Relaxed point defects in Bi2O3 (P-421c)

Each is one defect in a periodic cell, named by the atoms that it adds and removes. Nearby atoms may have rearranged, and its site needn't be the most stable one. Unless it was free, the lattice is the bulk crystal's, which may come from another functional.

Mn in place of one Bi atom (Bi23MnO36, charge +2, atomic moments summing to 1.9 μB), loosely relaxed in r2SCAN:
60
Lattice="0 7.8511 5.6365 7.8511 0 5.6365 7.8511 7.8511 -5.6365" pbc="T T T"
O 6.259 6.232 -2.685
O 9.418 9.547 -2.731
O 11.804 7.699 -2.329
Bi 5.941 4.061 -1.539
Bi 9.953 7.554 -1.287
Bi 9.81 11.681 -1.304
Bi 5.652 7.618 -1.048
O 7.881 11.737 -0.464
O 10.25 5.657 -0.165
O 5.461 10.089 -0.1
O 5.437 5.654 -0.042
O 1.959 2.391 0.382
O 11.774 7.854 0.491
O 10.173 10.503 0.491
O 3.9 7.863 0.551
O 15.149 9.063 1.226
Bi 12.077 9.831 1.178
Bi 7.788 5.87 1.439
Bi 7.972 9.924 1.438
Bi 7.68 13.762 1.384
Bi 3.619 5.966 1.514
Bi 11.654 5.993 1.51
Bi 4.114 9.791 1.502
Bi 11.593 13.793 1.512
Bi 4.168 1.8 1.579
Mn 0.663 2.256 1.569
O 7.901 3.947 2.332
O 7.804 11.829 2.346
O 1.658 6.427 2.601
O 9.53 6.364 2.644
O 6.167 9.437 2.701
O 9.483 14.149 2.697
O 6.517 6.3 3.112
O 9.187 9.533 3.189
O 3.916 7.826 3.343
O 11.773 7.755 3.385
Bi 5.918 4.245 4.086
Bi 5.881 0.144 4.188
Bi 9.599 3.734 4.217
Bi 9.676 11.611 4.16
Bi 2.016 7.7 4.318
Bi 9.848 7.694 4.31
Bi 13.816 11.916 4.271
Bi 5.766 8.119 4.351
O 4.96 2.269 4.885
O 7.729 3.965 5.124
O 7.786 11.793 5.155
O 5.153 10.189 5.37
O 2.413 5.628 5.456
O 10.106 5.566 5.563
O 5.522 5.286 5.907
O 10.131 10.448 5.936
O 13.429 13.223 5.867
O 3.887 7.829 6.169
Bi 7.668 5.736 6.958
Bi 8.125 9.922 6.952
O 8.063 3.807 7.898
O 6.171 9.093 7.995
O 6.427 6.054 8.717
O 9.226 9.537 8.747

Mn in place of one Bi atom (Bi23MnO36, atomic moments summing to 3.8 μB), loosely relaxed in r2SCAN:
60
Lattice="0 7.8511 5.6365 7.8511 0 5.6365 7.8511 7.8511 -5.6365" pbc="T T T"
O 6.449 6.213 -2.576
O 9.013 9.425 -2.495
O 11.774 7.842 -2.345
Bi 6.023 8.202 -1.615
Bi 5.932 4.166 -1.412
Bi 9.712 11.54 -1.445
Bi 9.923 7.553 -1.323
O 7.854 11.799 -0.461
O 5.366 10.156 -0.367
O 10.413 5.559 -0.264
O 10.058 10.326 0.326
O 5.668 5.292 0.38
O 11.81 7.869 0.449
O 1.858 2.258 0.547
O 4.041 7.812 0.469
Bi 11.981 9.804 1.304
Bi 7.703 13.669 1.35
Bi 7.727 5.846 1.416
Bi 11.655 5.988 1.444
Bi 4.177 9.735 1.358
Bi 8.022 9.879 1.39
Bi 4.023 1.848 1.508
Bi 3.761 5.956 1.465
Bi 11.609 13.785 1.473
Mn 0.287 2.151 1.66
O 14.292 9.276 2.164
O 7.878 11.779 2.323
O 6.097 1.478 2.42
O 7.984 3.954 2.367
O 9.641 6.507 2.49
O 1.698 6.395 2.552
O 6.157 9.381 2.611
O 9.557 14.173 2.614
O 9.223 9.484 3.128
O 6.625 6.306 3.184
O 11.911 7.967 3.242
O 3.935 7.799 3.33
Bi 5.952 4.22 4.146
Bi 9.711 11.522 4.144
Bi 13.872 12.089 4.121
Bi 5.823 0.315 4.213
Bi 10.029 7.657 4.248
Bi 2.047 7.568 4.302
Bi 5.775 8.148 4.318
Bi 9.632 3.511 4.398
O 5.001 2.355 5.054
O 7.837 11.709 5.142
O 7.705 3.74 5.25
O 4.964 10.185 5.266
O 2.524 5.508 5.385
O 10.372 5.501 5.413
O 5.585 5.381 5.893
O 10.11 10.283 5.87
O 13.512 13.298 5.858
O 3.889 7.824 6.156
Bi 7.694 5.791 7.002
Bi 8.085 9.915 7.004
O 7.842 3.99 8.062
O 6.434 6.298 8.685
O 9.162 9.432 8.79

Mn in place of one Bi atom (Bi23MnO36, charge -2, atomic moments summing to 4.1 μB), loosely relaxed in r2SCAN:
60
Lattice="0 7.8511 5.6365 7.8511 0 5.6365 7.8511 7.8511 -5.6365" pbc="T T T"
O 6.437 6.208 -2.59
O 9.25 9.479 -2.452
O 11.791 7.797 -2.327
Bi 6.006 8.189 -1.646
Bi 9.727 11.506 -1.486
Bi 5.919 4.14 -1.411
Bi 9.881 7.653 -1.362
O 7.856 11.785 -0.471
O 5.373 10.166 -0.354
O 10.338 5.481 -0.181
O 2.069 2.186 0.295
O 5.61 5.304 0.35
O 10.046 10.4 0.387
O 3.976 7.813 0.498
O 11.728 7.874 0.479
Bi 8.019 9.894 1.349
Bi 7.689 13.67 1.331
Bi 7.702 5.852 1.391
Bi 4.149 9.746 1.357
Bi 11.984 9.788 1.389
Bi 11.593 13.759 1.446
Bi 4.031 1.854 1.493
Mn 0.304 2.21 1.487
Bi 3.737 5.972 1.533
Bi 11.589 5.978 1.468
O 14.207 9.208 2.133
O 7.955 3.96 2.34
O 7.851 11.785 2.31
O 6.14 1.49 2.532
O 9.586 6.499 2.536
O 1.688 6.506 2.556
O 6.149 9.372 2.601
O 9.518 14.229 2.586
O 6.526 6.285 3.121
O 9.214 9.487 3.107
O 11.864 7.969 3.276
O 3.92 7.862 3.359
Bi 9.722 11.564 4.144
Bi 13.876 12.089 4.115
Bi 5.96 4.126 4.172
Bi 5.802 0.277 4.282
Bi 9.659 3.577 4.307
Bi 2.038 7.672 4.336
Bi 9.955 7.732 4.292
Bi 5.819 8.105 4.307
O 4.973 2.324 5.098
O 7.835 11.729 5.125
O 7.735 3.567 5.225
O 2.491 5.588 5.388
O 5.196 10.163 5.367
O 10.238 5.446 5.583
O 10.108 10.188 5.766
O 13.464 13.296 5.838
O 5.58 5.29 5.917
O 3.976 7.815 6.164
Bi 7.772 5.828 7.029
Bi 8.033 9.89 6.984
O 7.963 4.019 8.085
O 6.51 6.298 8.74
O 9.271 9.476 8.689

Mn in place of one Bi atom (Bi23MnO36, charge -1, atomic moments summing to 4.7 μB), loosely relaxed in r2SCAN:
60
Lattice="0 7.8511 5.6365 7.8511 0 5.6365 7.8511 7.8511 -5.6365" pbc="T T T"
O 6.474 6.201 -2.563
O 9.265 9.486 -2.423
O 11.781 7.818 -2.329
Bi 5.984 8.175 -1.589
Bi 5.931 4.176 -1.425
Bi 9.729 11.496 -1.447
Bi 9.889 7.645 -1.349
O 7.848 11.736 -0.468
O 10.378 5.497 -0.231
O 1.952 2.164 0.327
O 5.655 5.312 0.355
O 10.085 10.41 0.411
O 4.032 7.821 0.491
O 11.771 7.865 0.476
Bi 4.161 9.755 1.345
Bi 7.703 13.67 1.342
Bi 7.703 5.847 1.396
Bi 11.625 5.963 1.433
Bi 12.035 9.775 1.382
Bi 8.072 9.887 1.382
Bi 3.971 1.852 1.477
Bi 3.757 5.973 1.498
Bi 11.569 13.784 1.477
Mn 0.293 2.15 1.575
O 14.211 9.193 2.195
O 7.93 3.947 2.321
O 7.896 11.783 2.319
O 6.075 1.515 2.478
O 9.611 6.447 2.532
O 1.714 6.497 2.502
O 6.149 9.394 2.574
O 9.53 14.272 2.57
O 6.557 6.299 3.146
O 9.201 9.453 3.155
O 3.919 7.877 3.343
O 11.873 7.903 3.282
Bi 13.891 12.085 4.098
Bi 5.812 0.315 4.241
Bi 5.953 4.203 4.176
Bi 9.724 11.511 4.173
Bi 9.659 3.525 4.304
Bi 2.029 7.627 4.312
Bi 9.999 7.615 4.279
Bi 5.784 8.176 4.295
O 5.038 2.34 5.123
O 7.831 11.715 5.125
O 7.766 3.795 5.199
O 13.129 10.162 5.206
O 5.053 10.182 5.292
O 10.403 5.482 5.437
O 2.478 5.57 5.411
O 10.066 10.238 5.873
O 13.492 13.262 5.851
O 5.584 5.313 5.956
O 3.939 7.816 6.157
Bi 7.718 5.789 7.016
Bi 8.011 9.903 6.991
O 7.922 3.993 8.063
O 6.514 6.307 8.731
O 9.125 9.457 8.752

Mn in place of one Bi atom (Bi23MnO36, charge +1, atomic moments summing to 2.9 μB), loosely relaxed in r2SCAN:
60
Lattice="0 7.8511 5.6365 7.8511 0 5.6365 7.8511 7.8511 -5.6365" pbc="T T T"
O 7.878 8.561 -4.953
O 9.334 9.564 -2.836
O 6.421 6.253 -2.587
O 11.771 7.781 -2.297
Bi 9.643 11.718 -1.534
Bi 9.87 7.699 -1.377
Bi 13.666 8.058 -1.232
Bi 5.661 7.555 -1.039
O 7.797 11.793 -0.513
O 10.162 5.675 -0.21
O 5.384 5.641 -0.068
O 5.529 10.293 0.117
O 9.956 10.322 0.15
O 2.212 2.386 0.31
O 11.575 7.881 0.544
O 3.862 7.899 0.559
Mn 0.675 2.233 1.295
Bi 11.617 9.832 1.336
Bi 7.827 10.002 1.294
Bi 11.527 5.973 1.445
Bi 7.751 13.878 1.364
Bi 7.723 5.866 1.494
Bi 3.577 5.99 1.504
Bi 11.584 13.787 1.516
Bi 4.184 1.822 1.615
Bi 4.035 9.795 1.559
O 7.804 11.833 2.337
O 7.98 3.951 2.37
O 6.22 1.419 2.603
O 9.492 6.45 2.589
O 1.655 6.392 2.69
O 9.509 14.163 2.662
O 6.205 9.466 2.806
O 9.5 9.542 2.852
O 6.513 6.24 3.182
O 11.796 7.721 3.383
O 3.959 7.818 3.359
Bi 5.964 11.851 4.065
Bi 9.658 3.723 4.234
Bi 9.835 7.807 4.227
Bi 9.658 11.677 4.152
Bi 5.941 4.016 4.28
Bi 13.722 12.04 4.28
Bi 2.044 7.744 4.404
Bi 5.8 8.059 4.371
O 4.947 2.259 5.173
O 7.803 3.518 5.237
O 7.775 11.715 5.153
O 2.388 5.601 5.501
O 10.052 5.63 5.544
O 5.284 10.182 5.459
O 13.333 13.456 5.786
O 10.14 10.395 5.858
O 5.575 5.19 6.013
O 3.971 7.826 6.206
Bi 8.083 9.906 7.027
Bi 7.67 5.761 7.078
O 8.024 3.831 7.895
O 9.388 9.547 8.687
O 6.487 6.133 8.824

Mn in place of one Bi atom (Bi23MnO36, charge +3, atomic moments summing to 1 μB), loosely relaxed in r2SCAN:
60
Lattice="0 7.8511 5.6365 7.8511 0 5.6365 7.8511 7.8511 -5.6365" pbc="T T T"
O 6.144 6.272 -2.796
O 9.598 9.592 -2.826
O 11.795 7.684 -2.29
Bi 13.699 7.958 -1.357
Bi 9.767 11.793 -1.291
Bi 9.958 7.49 -1.22
Bi 5.628 7.582 -1.086
O 7.832 11.792 -0.477
O 10.263 5.618 -0.153
O 5.494 5.656 -0.032
O 5.483 10.159 -0.012
O 2.039 2.503 0.386
O 10.105 10.507 0.427
O 11.705 7.848 0.527
O 3.897 7.864 0.545
O 15.411 9.035 1.123
Bi 11.934 9.829 1.247
Bi 7.743 5.847 1.433
Bi 7.889 9.932 1.408
Bi 7.707 13.771 1.389
Mn 0.834 2.273 1.536
Bi 3.67 5.969 1.529
Bi 11.735 5.973 1.522
Bi 4.042 9.791 1.51
Bi 11.601 13.797 1.531
Bi 4.22 1.768 1.604
O 7.864 3.917 2.304
O 7.766 11.833 2.347
O 1.668 6.36 2.652
O 9.463 14.124 2.731
O 6.163 9.503 2.79
O 9.414 6.138 2.872
O 6.355 6.256 3.009
O 9.24 9.499 3.074
O 3.905 7.842 3.328
O 11.719 7.715 3.385
Bi 9.592 4.021 4.058
Bi 5.896 4.182 4.13
Bi 9.667 11.592 4.125
Bi 5.94 11.825 4.114
Bi 1.984 7.774 4.26
Bi 5.764 8.053 4.328
Bi 13.76 11.928 4.275
Bi 9.827 7.725 4.352
O 5.027 2.237 5.031
O 7.771 4.074 5.083
O 7.795 11.775 5.146
O 2.368 5.661 5.514
O 5.289 10.156 5.458
O 10.139 5.604 5.565
O 13.393 13.347 5.786
O 5.527 5.291 5.919
O 10.11 10.35 5.856
O 3.92 7.824 6.178
Bi 8.096 9.894 6.929
Bi 7.664 5.745 6.965
O 8.056 3.733 7.84
O 6.161 9.115 8.094
O 9.316 9.536 8.631
O 6.436 6.034 8.717

Mn in place of one Bi atom (Bi23MnO36, charge +4), loosely relaxed in HSE06:
60
Lattice="0 7.8511 5.6365 7.8511 0 5.6365 7.8511 7.8511 -5.6365" pbc="T T T"
Mn 8.126 9.974 -3.782
O 6.223 6.211 -2.751
O 9.288 9.588 -2.756
O 11.808 7.777 -2.298
Bi 9.777 11.775 -1.323
Bi 10.005 7.422 -1.22
Bi 5.699 7.661 -1.145
O 7.862 11.846 -0.496
O 10.436 5.569 -0.229
O 5.436 10.169 -0.128
O 5.631 5.698 -0.025
O 10.143 10.455 0.339
O 0.788 1.896 0.395
O 11.765 7.846 0.494
O 3.976 7.86 0.495
Bi 11.94 9.818 1.24
Bi 7.74 5.816 1.397
Bi 7.933 9.905 1.395
Bi 7.732 13.715 1.4
Bi 3.818 5.961 1.466
Bi 11.811 5.977 1.486
Bi 4.062 9.782 1.452
Bi 11.634 13.842 1.504
Bi 4.292 1.773 1.554
O 14.675 9.128 2.159
O 7.913 3.898 2.282
O 7.802 11.797 2.331
O 1.727 6.133 2.65
O 6.166 9.458 2.676
O 9.528 14.146 2.674
O 9.446 6.102 2.884
O 6.362 6.239 2.944
O 9.244 9.456 3.05
O 3.937 7.814 3.258
O 11.784 7.768 3.343
Bi 9.623 4.189 3.968
Bi 2.012 7.665 4.127
Bi 9.704 11.546 4.095
Bi 5.998 11.887 4.102
Bi 5.967 4.255 4.192
Bi 5.849 0.19 4.264
Bi 9.929 7.731 4.342
Bi 5.777 8.085 4.253
Bi 13.784 11.956 4.292
O 5.204 2.269 5.131
O 7.873 4.364 5.061
O 7.854 11.818 5.112
O 2.529 5.587 5.42
O 10.389 5.598 5.44
O 5.288 10.162 5.395
O 10.11 10.29 5.789
O 13.476 13.324 5.846
O 5.614 5.39 5.946
O 3.921 7.85 6.147
Bi 8.118 9.886 6.87
Bi 7.641 5.889 6.976
O 7.84 3.703 7.804
O 6.156 9.142 8.068
O 9.373 9.324 8.437
O 6.458 6.1 8.702

Mn in place of one Bi atom (Bi23MnO36, charge +3, atomic moments summing to 1 μB), loosely relaxed in HSE06:
60
Lattice="0 7.8511 5.6365 7.8511 0 5.6365 7.8511 7.8511 -5.6365" pbc="T T T"
O 6.177 6.263 -2.77
O 9.576 9.594 -2.839
O 11.79 7.669 -2.281
Bi 9.778 11.776 -1.258
Bi 9.961 7.473 -1.223
Bi 5.632 7.574 -1.089
O 7.846 11.781 -0.47
O 10.295 5.621 -0.17
O 5.471 5.66 -0.065
O 5.451 10.19 -0.032
O 1.999 2.527 0.39
O 11.704 7.846 0.531
O 3.909 7.865 0.545
O 10.139 10.52 0.45
O 15.435 9.087 1.104
Bi 11.957 9.815 1.232
Bi 7.904 9.927 1.436
Bi 7.707 13.752 1.425
Mn 0.835 2.288 1.544
Bi 7.736 5.843 1.477
Bi 3.639 5.979 1.513
Bi 11.743 5.966 1.496
Bi 4.062 9.791 1.49
Bi 11.588 13.809 1.517
Bi 4.221 1.769 1.58
O 7.864 3.912 2.304
O 7.767 11.818 2.358
O 1.67 6.386 2.609
O 9.461 14.13 2.726
O 6.164 9.463 2.753
O 9.399 6.143 2.869
O 6.363 6.253 3.032
O 9.222 9.492 3.102
O 3.905 7.845 3.329
O 11.722 7.697 3.394
Bi 9.577 4.026 4.061
Bi 5.943 11.832 4.126
Bi 5.839 0.122 4.248
Bi 5.888 4.196 4.161
Bi 1.989 7.767 4.224
Bi 9.654 11.567 4.152
Bi 9.84 7.704 4.337
Bi 5.756 8.064 4.312
Bi 13.785 11.935 4.297
O 5.062 2.235 5.045
O 7.766 4.108 5.061
O 7.789 11.764 5.145
O 5.265 10.168 5.44
O 10.162 5.606 5.533
O 2.388 5.654 5.492
O 13.399 13.332 5.807
O 5.517 5.27 5.947
O 10.098 10.376 5.893
O 3.922 7.825 6.181
Bi 8.104 9.894 6.94
Bi 7.643 5.74 6.977
O 8.028 3.728 7.822
O 6.136 9.113 8.08
O 9.293 9.521 8.64
O 6.461 6.043 8.726

Mn in place of one Bi atom (Bi23MnO36, charge +2, atomic moments summing to 1.9 μB), loosely relaxed in HSE06:
60
Lattice="0 7.8511 5.6365 7.8511 0 5.6365 7.8511 7.8511 -5.6365" pbc="T T T"
O 9.41 9.551 -2.737
O 6.301 6.221 -2.644
O 11.803 7.683 -2.325
Bi 5.947 4.072 -1.527
Bi 9.952 7.541 -1.309
Bi 9.805 11.671 -1.29
Bi 5.648 7.607 -1.038
O 7.888 11.732 -0.458
O 10.276 5.662 -0.197
O 5.416 5.654 -0.065
O 5.429 10.119 -0.118
O 1.943 2.419 0.395
O 11.757 7.859 0.494
O 10.189 10.515 0.495
O 3.913 7.861 0.557
O 15.184 9.095 1.218
Bi 12.072 9.821 1.169
Bi 7.673 13.748 1.417
Bi 7.768 5.871 1.473
Bi 3.586 5.968 1.498
Bi 11.638 5.996 1.479
Bi 4.13 9.791 1.483
Bi 7.984 9.923 1.455
Bi 11.576 13.798 1.492
Bi 4.183 1.795 1.562
Mn 0.669 2.262 1.579
O 7.907 3.95 2.331
O 7.797 11.817 2.353
O 9.515 6.413 2.603
O 1.661 6.451 2.57
O 6.169 9.394 2.663
O 9.484 14.158 2.673
O 6.516 6.284 3.135
O 9.195 9.535 3.193
O 3.914 7.834 3.349
O 11.778 7.734 3.398
Bi 5.91 4.247 4.118
Bi 5.865 0.152 4.179
Bi 9.587 3.719 4.238
Bi 9.664 11.592 4.183
Bi 2.022 7.691 4.29
Bi 9.858 7.683 4.286
Bi 5.759 8.127 4.33
Bi 13.832 11.932 4.296
O 4.99 2.264 4.909
O 7.724 3.97 5.111
O 7.78 11.783 5.152
O 2.431 5.626 5.425
O 5.172 10.187 5.372
O 10.127 5.572 5.527
O 5.516 5.263 5.932
O 13.422 13.226 5.884
O 10.119 10.452 5.955
O 3.893 7.828 6.171
Bi 7.645 5.719 6.979
Bi 8.132 9.932 6.969
O 8.044 3.805 7.896
O 6.156 9.093 8
O 6.462 6.064 8.737
O 9.212 9.533 8.756

Mn in place of one Bi atom (Bi23MnO36, charge +1, atomic moments summing to 2.9 μB), relaxed in HSE06:
60
Lattice="0 7.8511 5.6365 7.8511 0 5.6365 7.8511 7.8511 -5.6365" pbc="T T T"
O 7.796 8.596 -4.817
O 9.308 9.567 -2.767
O 6.432 6.249 -2.595
O 11.764 7.796 -2.293
Bi 9.654 11.679 -1.542
Bi 9.861 7.687 -1.406
Bi 13.65 8.055 -1.267
Bi 5.646 7.544 -1.056
O 7.823 11.768 -0.515
O 12.846 10.099 -0.435
O 10.182 5.668 -0.249
O 5.348 5.635 -0.123
O 5.508 10.3 0.075
O 9.993 10.353 0.184
O 2.176 2.404 0.365
O 11.573 7.872 0.531
O 3.891 7.896 0.557
Mn 0.659 2.212 1.347
Bi 11.65 9.806 1.319
Bi 7.858 10.004 1.322
Bi 11.529 5.96 1.401
Bi 7.731 13.87 1.388
Bi 7.705 5.858 1.534
Bi 3.549 5.991 1.47
Bi 4.069 9.799 1.517
Bi 11.569 13.788 1.474
Bi 4.2 1.819 1.589
O 7.803 11.835 2.339
O 7.961 3.948 2.385
O 6.206 1.391 2.578
O 1.676 6.47 2.623
O 9.475 6.461 2.561
O 9.507 14.203 2.611
O 6.217 9.446 2.778
O 9.465 9.532 2.881
O 6.515 6.254 3.206
O 11.786 7.708 3.375
O 3.96 7.827 3.373
Bi 5.973 11.85 4.068
Bi 9.833 7.79 4.187
Bi 9.659 11.661 4.188
Bi 9.64 3.697 4.278
Bi 5.935 4.02 4.325
Bi 13.764 12.04 4.281
Bi 2.07 7.716 4.362
Bi 5.804 8.073 4.35
O 7.773 11.708 5.147
O 7.781 3.517 5.243
O 2.455 5.609 5.425
O 5.266 10.203 5.446
O 10.037 5.62 5.537
O 13.326 13.426 5.783
O 10.141 10.427 5.899
O 5.572 5.181 6.038
O 3.992 7.828 6.203
Bi 7.666 5.768 7.095
Bi 8.094 9.914 7.053
O 8.056 3.885 7.921
O 9.353 9.542 8.721
O 6.521 6.14 8.844

Mn in place of one Bi atom (Bi23MnO36, atomic moments summing to 3.8 μB), relaxed in HSE06:
60
Lattice="0 7.8511 5.6365 7.8511 0 5.6365 7.8511 7.8511 -5.6365" pbc="T T T"
O 6.466 6.206 -2.554
O 9.037 9.442 -2.495
O 11.773 7.833 -2.342
Bi 6.023 8.201 -1.639
Bi 5.933 4.176 -1.381
Bi 9.919 7.544 -1.354
Bi 9.706 11.528 -1.43
O 7.856 11.795 -0.467
O 5.355 10.151 -0.393
O 10.412 5.574 -0.286
O 10.073 10.35 0.343
O 5.66 5.299 0.386
O 11.794 7.873 0.449
O 1.867 2.268 0.538
O 4.019 7.817 0.475
Bi 4.197 9.734 1.328
Bi 11.997 9.797 1.291
Bi 7.703 5.841 1.445
Bi 3.738 5.965 1.444
Bi 11.634 5.992 1.414
Bi 8.045 9.885 1.41
Bi 7.683 13.656 1.367
Bi 11.581 13.781 1.447
Bi 4.042 1.832 1.493
Mn 0.296 2.171 1.664
O 14.297 9.259 2.163
O 7.874 11.774 2.321
O 6.098 1.459 2.417
O 7.973 3.954 2.36
O 1.693 6.428 2.528
O 9.635 6.511 2.478
O 6.164 9.347 2.58
O 9.549 14.193 2.586
O 9.23 9.488 3.14
O 6.619 6.293 3.2
O 11.916 7.952 3.244
O 3.931 7.805 3.338
Bi 13.877 12.095 4.138
Bi 5.812 0.314 4.198
Bi 5.948 4.227 4.18
Bi 10.04 7.642 4.224
Bi 9.699 11.513 4.167
Bi 2.05 7.563 4.278
Bi 5.771 8.159 4.294
Bi 9.62 3.507 4.408
O 5.023 2.349 5.064
O 7.83 11.703 5.14
O 7.704 3.737 5.24
O 5.007 10.177 5.284
O 2.531 5.514 5.359
O 10.38 5.502 5.399
O 5.575 5.347 5.927
O 10.108 10.318 5.897
O 13.506 13.274 5.873
O 3.895 7.816 6.16
Bi 7.677 5.803 7.033
Bi 8.097 9.924 7.023
O 7.848 4.02 8.072
O 6.454 6.295 8.717
O 9.159 9.442 8.8

Mn in place of one Bi atom (Bi23MnO36, charge -1, atomic moments summing to 4.7 μB), loosely relaxed in HSE06:
60
Lattice="0 7.8511 5.6365 7.8511 0 5.6365 7.8511 7.8511 -5.6365" pbc="T T T"
O 6.485 6.19 -2.545
O 9.27 9.491 -2.364
O 11.774 7.826 -2.321
Bi 5.97 8.162 -1.597
Bi 5.938 4.181 -1.408
Bi 9.888 7.639 -1.366
Bi 9.72 11.483 -1.432
O 7.847 11.734 -0.472
O 10.395 5.483 -0.241
O 1.98 2.194 0.317
O 5.648 5.309 0.353
O 10.097 10.417 0.415
O 4.008 7.824 0.499
O 11.765 7.861 0.483
Bi 4.178 9.751 1.323
Bi 3.997 1.852 1.447
Bi 7.679 5.839 1.415
Bi 11.609 5.96 1.416
Bi 12.05 9.757 1.375
Bi 8.096 9.895 1.393
Bi 7.684 13.662 1.358
Bi 3.734 5.975 1.472
Bi 11.543 13.795 1.451
Mn 0.297 2.167 1.592
O 14.189 9.143 2.194
O 7.914 3.946 2.308
O 7.897 11.781 2.31
O 6.082 1.491 2.464
O 1.71 6.509 2.487
O 9.602 6.457 2.513
O 9.519 14.307 2.546
O 6.158 9.361 2.55
O 6.559 6.286 3.158
O 9.211 9.457 3.156
O 11.868 7.891 3.292
O 3.918 7.865 3.351
Bi 13.892 12.093 4.121
Bi 5.801 0.32 4.221
Bi 5.946 4.218 4.203
Bi 9.723 11.505 4.194
Bi 9.651 3.526 4.304
Bi 2.035 7.613 4.29
Bi 9.995 7.603 4.252
Bi 5.781 8.178 4.268
O 5.082 2.335 5.149
O 7.83 11.711 5.118
O 7.769 3.834 5.177
O 13.132 10.151 5.198
O 5.082 10.176 5.291
O 10.406 5.491 5.42
O 2.49 5.587 5.387
O 10.07 10.264 5.891
O 13.488 13.237 5.873
O 5.571 5.306 5.971
O 3.943 7.82 6.161
Bi 7.696 5.8 7.043
Bi 8.026 9.91 7.005
O 7.913 4.027 8.081
O 6.514 6.3 8.754
O 9.132 9.468 8.753
